Relaxed surfaces of YCsTi2O6 (P4/mmm)

Miller indices refer to the conventional cell with roughly a = 3.8 Å, c = 10.6 Å. A slab's termination, or an adsorbate's site, needn't be the most stable one. Unless it was free, the lattice is the bulk crystal's, which may come from another functional.

A (110) slab (4 Cs, 24 O, 8 Ti and 4 Y atoms), relaxed in r2SCAN+rVV10:
40
Lattice="5.3028 0 0 0 10.7959 0 0 0 26.9856" pbc="T T F"
O 4.152 1.176 8.412
O 1.15 9.62 8.412
Cs 2.651 5.398 9.1
Y 2.651 0 9.426
O 5.074 3.774 9.493
O 0.229 7.022 9.493
Ti 5.044 2.094 9.664
Ti 0.259 8.702 9.664
O 1.305 1.396 10.627
O 3.998 9.4 10.627
O 3.895 1.39 11.026
O 1.407 9.406 11.026
O 2.567 3.775 12.146
Cs 0 5.398 12.074
O 2.736 7.021 12.146
Y 0 0 12.157
Ti 2.534 2.114 12.171
Ti 2.769 8.682 12.171
O 1.195 1.42 13.396
O 4.108 9.376 13.396
O 3.846 1.42 13.59
O 1.457 9.376 13.59
Y 2.651 0 14.829
Ti 5.185 2.114 14.815
O 5.219 3.775 14.839
O 0.084 7.021 14.839
Ti 0.118 8.682 14.815
Cs 2.651 5.398 14.912
O 1.244 1.39 15.96
O 4.059 9.406 15.96
O 3.957 1.396 16.358
O 1.346 9.4 16.358
Ti 2.393 2.094 17.322
Ti 2.91 8.702 17.322
O 2.422 3.774 17.493
O 2.881 7.022 17.493
Y 0 0 17.56
Cs 0 5.398 17.886
O 1.501 1.176 18.573
O 3.802 9.62 18.573

A (211) slab (14 Cs, 84 O, 28 Ti and 14 Y atoms), relaxed in r2SCAN+rVV10:
140
Lattice="11.4286 0 0 4.9209 16.0306 0 0 0 27.9792" pbc="T T F"
O 7.201 12.416 7.977
O 4.671 4.202 8.067
O 4.246 13.797 8.139
Y 0.133 0.149 8.386
O 1.551 4.926 8.43
Cs 8.359 9.428 8.707
Cs 6.002 1.592 8.804
Ti 3.47 5.089 8.843
Ti 5.963 13.114 8.843
O 12.605 14.589 8.849
O 1.935 1.142 8.863
O 10.081 6.351 8.888
O 4.708 9.275 8.951
O 10.763 1.923 9.233
Ti 11.69 6.13 9.327
Ti 14.153 14.165 9.328
O 13.043 10.241 9.399
O 6.319 14.785 9.628
O 3.919 6.659 9.669
Y 1.198 3.081 9.843
Y 3.598 10.841 9.871
O 12.517 7.57 10.095
O 15.085 15.619 10.06
O 6.734 7.634 10.17
O 9.168 15.712 10.167
Ti 5.105 8.107 10.275
Cs 10.218 12.674 10.317
Ti 2.654 0.15 10.392
Cs 7.588 4.847 10.364
O 5.512 12.251 10.422
O 3.108 4.213 10.486
O 14.337 13.06 10.805
O 11.835 5.042 10.87
Ti 12.439 9.382 10.872
Ti 10.062 1.391 10.981
O 8.464 1.864 11.135
O 10.832 9.859 11.153
O 2.532 1.857 11.309
O 4.973 9.863 11.407
Y 2.479 6.362 11.543
Y 4.925 14.293 11.604
O 5.408 2.725 11.681
O 11.334 2.662 11.712
O 7.809 10.728 11.664
O 13.801 10.665 11.806
Ti 3.842 3.22 12.017
Ti 6.242 11.173 12.02
O 6.835 15.444 12.129
O 4.355 7.433 12.171
Cs 8.872 7.826 12.275
Cs 11.309 15.868 12.313
O 10.675 0.232 12.553
O 13.155 8.239 12.586
Ti 11.271 4.447 12.666
Ti 13.734 12.385 12.66
O 9.688 4.914 12.926
O 3.804 4.965 12.904
O 12.158 12.901 12.888
O 6.238 13 12.915
Y 1.22 1.395 13.17
Y 3.657 9.356 13.192
O 12.54 5.782 13.335
O 15.015 13.805 13.342
O 6.644 5.866 13.352
O 9.098 13.887 13.36
O 3.181 2.505 13.743
Ti 5.069 6.342 13.657
Ti 7.527 14.351 13.658
O 5.656 10.571 13.812
Cs 7.549 2.993 14.017
Cs 10.031 10.906 13.962
O 11.924 3.328 14.167
O 14.399 11.394 14.236
Ti 12.511 7.557 14.322
Ti 14.974 15.579 14.322
O 8.482 0.011 14.619
O 2.565 0.094 14.637
O 10.935 8.033 14.627
O 5.04 8.116 14.644
Y 2.494 4.543 14.787
Y 4.931 12.504 14.81
O 11.342 0.898 15.064
O 5.422 0.998 15.092
O 13.775 8.934 15.075
O 7.892 8.985 15.053
Ti 3.845 1.514 15.319
Ti 6.309 9.452 15.313
O 4.425 5.66 15.393
O 6.905 13.666 15.426
Cs 8.708 6.073 15.704
Cs 11.192 14.062 15.666
O 13.224 6.466 15.808
O 15.665 14.486 15.851
Ti 11.337 2.726 15.959
Ti 13.738 10.679 15.962
O 3.779 3.234 16.173
O 9.771 3.171 16.315
O 6.246 11.237 16.267
O 12.172 11.174 16.298
Y 3.672 7.537 16.436
Y 6.147 15.636 16.375
O 12.607 4.036 16.572
O 15.048 12.042 16.67
O 6.748 4.04 16.826
O 9.116 12.035 16.844
Ti 7.518 12.508 16.998
Ti 5.14 4.517 17.107
O 5.745 8.857 17.11
O 3.242 0.839 17.174
O 3.043 9.686 17.493
O 0.639 1.648 17.558
Cs 9.992 9.052 17.615
Ti 14.926 13.749 17.588
Cs 7.362 1.225 17.662
Ti 12.475 5.792 17.704
O 10.845 6.265 17.81
O 13.333 14.217 17.812
O 5.063 6.329 17.884
O 7.415 14.311 17.92
Y 2.553 3.058 18.108
Y 4.953 10.818 18.136
O 2.232 7.24 18.31
O 4.753 15.144 18.351
O 4.537 3.658 18.58
Ti 5.89 7.769 18.652
O 6.816 11.976 18.746
Ti 8.348 15.764 18.651
O 1.444 4.624 19.028
Ti 11.616 0.785 19.136
O 7.499 7.548 19.091
Ti 14.11 8.81 19.136
O 4.216 12.757 19.117
O 9.896 15.341 19.13
Cs 11.578 12.307 19.175
Cs 9.221 4.471 19.272
O 4.601 8.972 19.55
Y 6.018 13.75 19.593
O 1.905 0.102 19.84
O 12.909 9.696 19.912
O 10.379 1.483 20.002
